Relaxed structures: Pm-3n V3Ge(110) on C2/m Ni3Sn4(100)

2 cells of V3Ge(110) on 3 of Ni3Sn4(100), with [1-10] along [011]; the film is strained by +4.6% and −4.8% in the plane and +0.7% along its normal. The learned potential PET-MAD placed the film on the substrate, for up to three pairs of terminations. DFT then relaxed up to 6 Å on each side of the interface, with the rest of the substrate held and the rest of the film rigid, and the same atoms of each slab alone.

The interface (16 Ge, 18 Ni, 24 Sn and 48 V atoms), relaxed in r2SCAN+rVV10:
106
Lattice="4.0406 5.2005 0 -8.0812 5.2005 0 0 0 38.4" pbc="T T F"
Sn -2.022 3.26 7.259
Sn 2.019 3.26 7.259
Sn -2.022 8.461 7.259
Ni -0.002 2.052 8.176
Ni -4.043 7.253 8.176
Ni -0.002 7.253 8.176
Sn -6.061 5.788 8.841
Sn -2.021 5.788 8.841
Sn 2.02 5.788 8.841
Sn -4.042 3.597 10.056
Sn -0.001 3.597 10.056
Sn -4.042 8.798 10.056
Ni -0.002 0.982 10.601
Ni -4.043 6.182 10.601
Ni -0.002 6.182 10.601
Ni -6.062 4.711 11.37
Ni -2.021 4.711 11.37
Ni 2.02 4.711 11.37
Sn -2.023 2.104 11.885
Sn -6.064 7.305 11.885
Sn -2.023 7.305 11.885
Sn -4.042 4.98 13.031
Sn -0.019 5 13.042
Sn -4.038 10.197 13.052
Ni -2.061 3.6 13.921
Ni 2.003 3.626 13.897
Ni -2.004 8.825 13.939
Sn -4.034 7.404 14.63
Sn -0.038 2.204 14.667
Sn -0.032 7.362 14.735
Sn -2.13 5.098 15.95
Sn 2.017 5.175 15.946
Sn -5.959 5.123 16.01
Ni -6.11 7.646 16.233
Ni -1.978 2.517 16.397
Ni -2.068 7.62 16.413
Ni -0.067 5.989 17.257
Sn -4.15 8.676 17.441
Ni 0.02 0.867 17.491
Sn 0.148 3.522 17.735
Ni -3.957 6.051 17.707
Sn -4.091 3.194 17.797
V -1.848 1.821 18.795
V -6.109 4.544 18.805
V -2.098 4.636 18.769
V -6.073 7.034 18.754
V -1.888 7.032 19.529
V 2.242 4.403 19.612
V 0.121 5.676 19.755
V -3.911 8.166 19.97
V -4.366 5.617 20.327
V -0.395 3.067 20.398
V -3.365 3.151 20.438
V -7.498 5.758 20.376
Ge -1.879 5.06 21.316
Ge 2.126 6.353 21.32
Ge -5.981 7.604 21.334
Ge -1.886 8.967 21.321
V 0.58 4.388 22.118
V -3.443 6.959 22.142
V -0.349 6.991 22.149
V -4.419 9.589 22.139
V 0.125 1.779 22.916
V -3.909 4.378 22.907
V -1.899 3.093 23.023
V -5.942 5.681 23.047
V -1.415 5.688 23.814
V 1.681 5.679 23.814
V -5.46 8.281 23.818
V -2.362 8.287 23.823
Ge 0.128 3.732 24.653
Ge -3.913 6.332 24.653
Ge 0.127 7.633 24.653
Ge -3.914 10.233 24.653
V -1.426 1.793 25.497
V -5.466 4.393 25.497
V -2.361 4.373 25.497
V -6.402 6.973 25.497
V 2.148 4.384 26.278
V -1.893 6.985 26.278
V 0.129 5.682 26.381
V -3.912 8.283 26.381
V -3.443 3.098 27.174
V -0.342 3.07 27.174
V -7.483 5.698 27.174
V -4.382 5.67 27.174
Ge -1.896 5.023 27.996
Ge 2.149 6.343 27.997
Ge -5.936 7.624 27.996
Ge -1.892 8.943 27.997
V 0.653 4.451 28.829
V -0.399 6.916 28.827
V -3.387 7.051 28.829
V -4.44 9.517 28.827
V 0.127 1.784 29.575
V -3.913 4.385 29.575
V -1.892 3.084 29.717
V -5.932 5.684 29.717
V -1.46 5.608 30.544
V 1.713 5.765 30.545
V -5.501 8.208 30.544
V -2.328 8.365 30.545
Ge 0.172 3.74 31.213
Ge -3.868 6.34 31.213
Ge 0.08 7.627 31.213
Ge -3.96 10.227 31.213

The strained slab of Pm-3n V3Ge(110) alone (16 Ge and 48 V atoms), relaxed in r2SCAN+rVV10:
64
Lattice="4.0406 5.2005 0 -8.0812 5.2005 0 0 0 25.6" pbc="T T F"
V 0.517 4.913 6.644
V 3.716 5.257 6.647
V -3.511 7.509 6.646
V -0.315 7.855 6.645
V 0.107 2.482 7.478
V -1.913 3.779 7.504
V -3.933 5.082 7.478
V -5.954 6.38 7.504
V 2.678 3.818 8.008
V 1.575 6.344 8.01
V -1.363 6.419 8.01
V -2.468 8.947 8.007
Ge 0.092 0.507 9.096
Ge -3.948 3.107 9.095
Ge 0.119 4.458 9.096
Ge -3.921 7.058 9.096
V -1.432 2.5 9.868
V 1.644 2.465 9.868
V -5.473 5.1 9.868
V -2.398 5.065 9.869
V 2.126 5.082 10.672
V -1.915 7.683 10.672
V 0.106 6.383 10.779
V -3.935 8.983 10.779
V 0.576 1.192 11.55
V -3.465 3.792 11.55
V -4.404 6.373 11.55
V -0.363 3.773 11.55
Ge -1.914 1.831 12.389
Ge 2.126 3.132 12.389
Ge -5.954 4.432 12.389
Ge -1.915 5.733 12.389
V 0.574 5.093 13.233
V 3.679 5.072 13.232
V -3.467 7.694 13.233
V -0.362 7.673 13.232
V 0.106 2.484 14.014
V -3.935 5.084 14.014
V -1.913 3.782 14.117
V -5.954 6.382 14.117
V 2.597 3.797 14.91
V -1.444 6.397 14.91
V 1.657 6.37 14.91
V -2.383 8.97 14.91
Ge 0.103 0.523 15.732
Ge -3.937 3.123 15.732
Ge 0.107 4.442 15.732
Ge -3.933 7.042 15.732
V 1.6 2.416 16.563
V -1.388 2.551 16.565
V -2.44 5.016 16.563
V -5.429 5.151 16.565
V 2.126 5.084 17.311
V -1.914 7.685 17.311
V 0.107 6.384 17.453
V -3.933 8.984 17.453
V 0.539 1.107 18.28
V -3.502 3.707 18.28
V -0.329 3.864 18.281
V -4.369 6.464 18.281
Ge -1.869 1.839 18.949
Ge 2.079 3.126 18.948
Ge -5.91 4.439 18.949
Ge -1.961 5.727 18.948

The interface (16 Ge, 18 Ni, 24 Sn and 48 V atoms), relaxed in r2SCAN+rVV10:
106
Lattice="4.0406 5.2005 0 -8.0812 5.2005 0 0 0 38.4" pbc="T T F"
Sn -6.063 5.794 7.324
Sn -2.023 5.794 7.324
Sn 2.018 5.794 7.324
Sn -4.044 3.583 8.258
Sn -0.004 3.583 8.258
Sn -4.044 8.783 8.258
Ni -0.004 1.033 9.042
Ni -4.044 6.234 9.042
Ni -0.004 6.234 9.042
Ni -6.061 4.712 9.775
Ni -2.021 4.712 9.775
Ni 2.02 4.712 9.775
Sn -2.023 2.146 10.222
Sn -6.064 7.347 10.222
Sn -2.023 7.347 10.222
Sn -4.042 4.986 11.391
Sn -0.001 4.986 11.391
Sn -4.042 10.187 11.391
Ni -2.021 3.622 12.268
Ni 2.019 3.622 12.268
Ni -2.021 8.822 12.268
Sn -0.027 2.24 13.1
Sn -4.061 7.433 13.07
Sn 0.01 7.422 13.098
Sn -6.088 5.169 14.211
Sn -1.966 5.139 14.292
Sn 1.952 5.142 14.302
Ni -2.03 7.738 14.712
Ni -2.023 2.543 14.823
Ni 1.996 2.571 14.774
Ni -4.008 6.307 15.447
Ni -0.06 1.061 15.49
Ni 0.007 6.23 15.767
Sn -4.081 3.597 15.983
Sn -4.021 8.909 16.137
Sn -0.053 3.674 16.287
Sn -6.198 6.543 17.091
Sn -1.894 1.508 17.386
Sn -1.977 6.338 17.399
Ni -4.145 5.258 17.719
Ni 2.028 3.778 17.904
Ni -2.033 9.043 17.94
V 0.204 5.154 18.678
V -3.97 7.673 18.747
V -0.051 7.786 18.734
V -4.077 10.329 18.676
V 0.227 2.472 19.421
V -1.896 3.782 19.493
V -5.857 6.252 19.73
V -3.834 5.057 19.853
V 1.696 6.32 20.181
V 2.69 3.846 20.335
V -1.397 6.443 20.285
V -2.404 8.894 20.396
Ge 0.146 0.528 21.216
Ge 0.123 4.427 21.171
Ge -3.886 3.038 21.285
Ge -3.925 7.072 21.315
V -1.402 2.464 21.994
V 1.646 2.492 22.035
V -2.328 5.052 22.048
V -5.463 5.062 22.064
V 2.16 5.067 22.814
V 0.144 6.339 22.928
V -1.876 7.658 22.86
V -3.912 8.991 22.948
V 0.605 1.169 23.722
V -3.428 3.774 23.734
V -0.323 3.753 23.688
V -4.356 6.346 23.768
Ge -1.879 1.811 24.564
Ge 2.161 3.112 24.564
Ge -5.919 4.411 24.564
Ge -1.88 5.712 24.564
V 0.608 5.073 25.408
V 3.713 5.052 25.408
V -3.432 7.673 25.408
V -0.327 7.652 25.408
V 0.141 2.463 26.189
V -3.9 5.064 26.189
V -1.878 3.761 26.292
V -5.919 6.362 26.292
V 2.632 3.777 27.085
V 1.692 6.35 27.085
V -1.409 6.377 27.085
V -2.349 8.95 27.085
Ge 0.138 0.502 27.907
Ge -3.902 3.102 27.907
Ge 0.142 4.422 27.908
Ge -3.898 7.022 27.908
V 1.635 2.395 28.738
V -1.353 2.53 28.741
V -2.406 4.995 28.738
V -5.394 5.13 28.741
V 2.161 5.064 29.486
V -1.88 7.664 29.486
V 0.142 6.363 29.629
V -3.898 8.963 29.629
V 0.573 1.087 30.456
V -3.467 3.687 30.456
V -0.294 3.844 30.456
V -4.335 6.444 30.456
Ge -1.834 1.819 31.124
Ge 2.114 3.106 31.124
Ge -5.875 4.419 31.124
Ge -1.927 5.706 31.124

The interface (16 Ge, 18 Ni, 24 Sn and 48 V atoms), relaxed in r2SCAN+rVV10:
106
Lattice="4.0406 5.2005 0 -8.0812 5.2005 0 0 0 38.4" pbc="T T F"
Sn -4.043 3.752 7.19
Sn -0.003 3.752 7.19
Sn -4.043 8.953 7.19
Ni 0 1.063 7.974
Ni -4.041 6.263 7.974
Ni 0 6.263 7.974
Ni -6.063 4.776 8.646
Ni -2.022 4.776 8.646
Ni 2.018 4.776 8.646
Sn -2.022 2.205 8.942
Sn -6.063 7.406 8.942
Sn -2.022 7.406 8.942
Sn -4.041 4.99 10.261
Sn -0.001 4.99 10.261
Sn -4.041 10.19 10.261
Ni -2.02 3.611 11.095
Ni 2.021 3.611 11.095
Ni -2.02 8.811 11.095
Sn 0 2.22 11.902
Sn -4.041 7.42 11.902
Sn 0 7.42 11.902
Sn 2.041 5.159 13.026
Sn -6.039 5.129 13.094
Sn -2.088 5.168 13.124
Ni -2.04 2.566 13.547
Ni -6.029 7.709 13.569
Ni -2.048 7.742 13.666
Ni -0.038 6.301 14.333
Ni 0.024 1.057 14.352
Ni -4.037 6.256 14.575
Sn 0.018 3.663 14.781
Sn -4.057 8.865 14.897
Sn -4.086 3.678 14.995
Sn -2.033 1.329 15.867
Sn -6.114 6.571 16.097
Sn -2.072 6.653 16.339
Ni -0.011 5.268 16.692
Ni 3.803 5.173 16.916
Ni -4.038 5.14 17.17
Sn -1.923 3.634 17.467
Sn 1.7 3.666 17.815
Sn -6.326 4.209 17.834
V 2.43 6.175 18.74
V -4.001 7.417 18.655
V -0.392 7.778 18.731
V -0.313 5.366 18.974
V -4.685 5.35 19.726
V -6.682 6.666 19.657
V -0.507 2.916 19.813
V -2.637 4.189 19.948
V -2.161 6.777 20.376
V -3.134 9.254 20.395
V 1.865 4.168 20.478
V 0.897 6.679 20.604
Ge -0.606 0.837 21.303
Ge -4.676 7.376 21.291
Ge -4.677 3.422 21.376
Ge -0.618 4.816 21.482
V -6.22 5.387 22.137
V -2.126 2.833 22.235
V 0.954 2.795 22.162
V -3.153 5.424 22.182
V -2.66 8.017 22.943
V 1.434 5.414 22.987
V -4.648 9.301 23.042
V -0.619 6.74 23.117
V -5.131 6.714 23.842
V -0.153 1.508 23.857
V -4.194 4.117 23.877
V -1.087 4.096 23.897
Ge -2.638 2.162 24.702
Ge 1.401 3.462 24.703
Ge -6.679 4.762 24.702
Ge -2.639 6.063 24.703
V -0.151 5.423 25.547
V 2.954 5.402 25.546
V -4.192 8.024 25.547
V -1.086 8.003 25.546
V -0.619 2.814 26.328
V -4.659 5.414 26.328
V -2.637 4.112 26.43
V -6.678 6.712 26.43
V 1.872 4.127 27.224
V -2.168 6.727 27.224
V 0.933 6.7 27.223
V -3.108 9.3 27.223
Ge -0.621 0.853 28.045
Ge -4.662 3.453 28.045
Ge -0.617 4.772 28.046
Ge -4.658 7.372 28.046
V 0.876 2.745 28.876
V -2.112 2.881 28.879
V -3.165 5.346 28.876
V -6.153 5.481 28.879
V 1.402 5.414 29.625
V -2.639 8.015 29.625
V -0.617 6.714 29.767
V -4.658 9.314 29.767
V -0.186 1.437 30.594
V -4.226 4.037 30.594
V -1.053 4.194 30.595
V -5.094 6.794 30.595
Ge -2.594 2.169 31.262
Ge 1.355 3.456 31.262
Ge -6.634 4.769 31.262
Ge -2.686 6.057 31.262
